Relaxed structures: YCd4AsO4

In YCd4AsO4, every As atom was replaced by P, Sb or Bi. Each began in the structure of YCd4AsO4, and the atoms and the lattice relaxed within its symmetry.

YCd4SbO4 (P4/mmm), held on the lattice of YCd4AsO4, relaxed in PBE:
{"group": "P4/mmm", "cell": {"a": 4.689, "c": 7.915}, "sites": [["Cd", "4i", 0, 0.5, 0.2156], ["O", "2e", 0, 0.5, 0.5], ["O", "2h", 0.5, 0.5, 0.2209], ["Sb", "1a", 0, 0, 0], ["Y", "1d", 0.5, 0.5, 0.5]]}
